Relaxed structures from a DFT study of a free-standing (110) film of 4 cation layers cut from rutile (P42/mnm) GeO2; 2×1 cell, with 2 H2O taken up on each face per 36 Å² cell

They can include metastable forms, forms that only their symmetry keeps from distorting, and reference structures, such as a clean host or a free molecule. Many lattices were held, and may come from another functional. Learned potentials proposed many of the starting structures, and made any amorphous part.

A film (16 Ge, 8 H and 36 O atoms), relaxed in r2SCAN+rVV10:
60
Lattice="5.7493 0 0 0 6.2284 0 0 0 27.8" pbc="T T F"
H 0.8 6.012 6.983
H 3.675 6.012 6.983
O 2.823 5.754 7.372
O 5.698 5.754 7.372
H 2.867 4.072 7.579
H 5.741 4.072 7.579
O 2.872 3.148 7.991
O 5.747 3.148 7.991
O 1.432 1.148 9.085
O 4.307 1.148 9.085
Ge 2.871 6.135 9.187
Ge 5.746 6.134 9.187
Ge 1.436 3.035 9.271
Ge 4.311 3.035 9.271
O 1.442 4.923 9.393
O 4.316 4.923 9.393
O 2.874 2.953 10.458
O 5.748 2.953 10.458
O 2.874 0.048 11.112
O 5.748 0.048 11.112
O 1.437 4.307 12.291
O 4.311 4.306 12.291
Ge 1.436 6.217 12.32
Ge 4.311 6.217 12.32
O 1.437 1.89 12.413
O 4.311 1.89 12.413
Ge 2.874 3.095 12.369
Ge 5.749 3.095 12.369
O 2.874 6.174 13.536
O 5.749 6.174 13.536
O -0.001 3.175 14.264
O 2.874 3.175 14.264
Ge 0 0.026 15.431
Ge 2.874 0.026 15.431
O 1.437 1.23 15.387
O 4.312 1.23 15.387
Ge 1.437 3.132 15.48
Ge 4.312 3.132 15.48
O 1.437 5.042 15.509
O 4.312 5.042 15.509
O 0 3.072 16.688
O 2.874 3.072 16.688
O 0 0.166 17.342
O 2.874 0.166 17.342
O 1.432 4.425 18.407
O 4.306 4.425 18.407
Ge 1.438 0.085 18.53
Ge 4.313 0.085 18.53
Ge 0.002 3.213 18.613
Ge 2.877 3.213 18.613
O 1.442 1.972 18.715
O 4.316 1.972 18.715
O 0.001 6.199 19.809
O 2.876 6.199 19.809
H 0.007 5.275 20.221
H 2.881 5.275 20.22
O 0.05 3.593 20.428
O 2.925 3.593 20.428
H 2.073 3.335 20.817
H 4.948 3.335 20.817

A film (16 Ge, 8 H and 36 O atoms), relaxed in r2SCAN+rVV10:
60
Lattice="5.7493 0 0 0 6.2284 0 0 0 27.9" pbc="T T F"
H 2.312 0.035 6.981
H 4.714 5.896 7.175
O 5.669 5.726 7.412
H 5.731 4.715 7.482
O 3.006 5.795 7.461
H 2.873 4 7.616
O 2.874 3.115 8.064
O 5.743 3.167 8.132
O 1.431 1.118 9.156
O 4.326 1.127 9.206
Ge 1.395 3.033 9.318
Ge 4.35 3.035 9.331
Ge 2.878 6.137 9.311
O 1.431 4.943 9.447
Ge 0 6.143 9.386
O 4.306 4.937 9.498
O 2.867 2.958 10.516
O 0.005 2.956 10.589
O 0.005 0.044 11.247
O 2.868 0.043 11.229
Ge 2.873 3.091 12.44
O 1.44 4.307 12.397
O 4.308 4.306 12.394
Ge 4.304 6.213 12.447
O 1.442 1.884 12.524
O 4.306 1.883 12.516
Ge 0 3.091 12.467
Ge 1.444 6.213 12.455
O 2.876 6.169 13.657
O 5.747 6.17 13.652
O 2.875 3.172 14.361
O 5.748 3.172 14.364
Ge 0 0.023 15.548
O 1.437 1.226 15.496
O 4.312 1.227 15.497
Ge 2.875 0.023 15.551
Ge 1.44 3.129 15.578
Ge 4.309 3.129 15.578
O 1.437 5.04 15.619
O 4.312 5.04 15.621
O 0 3.069 16.788
O 2.874 3.069 16.791
O 0 0.166 17.454
O 2.875 0.166 17.454
O 1.433 4.425 18.51
O 4.307 4.425 18.51
Ge 1.438 0.084 18.642
Ge 4.313 0.084 18.642
Ge 0.003 3.213 18.712
Ge 2.877 3.213 18.714
O 1.442 1.971 18.822
O 4.317 1.971 18.822
O 0.001 6.196 19.92
O 2.876 6.197 19.919
H 0.007 5.269 20.327
H 2.882 5.27 20.327
O 0.051 3.595 20.529
O 2.925 3.595 20.53
H 2.073 3.338 20.919
H 4.948 3.337 20.918

A film (16 Ge, 8 H and 36 O atoms), relaxed in r2SCAN+rVV10:
60
Lattice="5.7493 0 0 0 6.2284 0 0 0 28" pbc="T T F"
H 5.189 0.059 6.983
H 1.844 5.925 7.173
O 2.799 5.755 7.409
H 2.862 4.745 7.475
O 0.134 5.819 7.462
H 0.002 4.03 7.61
O 0.003 3.142 8.054
O 2.872 3.191 8.12
O 4.309 1.142 9.155
O 1.454 1.151 9.206
Ge 1.479 3.059 9.318
Ge 4.274 3.058 9.306
Ge 0.006 6.159 9.315
O 4.308 4.965 9.444
Ge 2.877 6.167 9.387
O 1.436 4.959 9.493
O 5.745 2.979 10.503
O 2.882 2.977 10.576
O 2.882 0.056 11.246
O 5.746 0.055 11.231
Ge 0 3.1 12.421
Ge 2.877 3.101 12.447
O 1.435 4.316 12.39
O 4.317 4.317 12.392
O 1.434 1.894 12.501
O 4.318 1.894 12.508
Ge 1.435 6.223 12.452
Ge 4.318 6.223 12.458
O 0.002 6.178 13.659
O 2.875 6.18 13.657
O 0 3.166 14.343
O 2.877 3.167 14.343
O 1.443 1.223 15.493
O 4.308 1.223 15.5
Ge 1.442 3.122 15.543
Ge 4.309 3.122 15.549
Ge 0.002 0.016 15.554
Ge 2.874 0.017 15.579
O 1.442 5.028 15.609
O 4.309 5.029 15.61
O 0.006 3.061 16.755
O 2.87 3.062 16.77
O 0.007 0.14 17.425
O 2.869 0.137 17.497
O 4.309 4.386 18.508
Ge 0.001 3.178 18.615
O 1.432 4.38 18.557
Ge 1.398 0.059 18.695
Ge 4.352 0.057 18.682
Ge 2.879 3.186 18.685
O 1.433 1.975 18.845
O 4.327 1.966 18.795
O 2.876 6.203 19.947
O 5.745 6.154 19.881
H 2.875 5.316 20.392
O 3.006 3.524 20.538
H 5.735 4.6 20.527
O 5.672 3.59 20.592
H 4.717 3.419 20.828
H 2.312 3.056 21.017
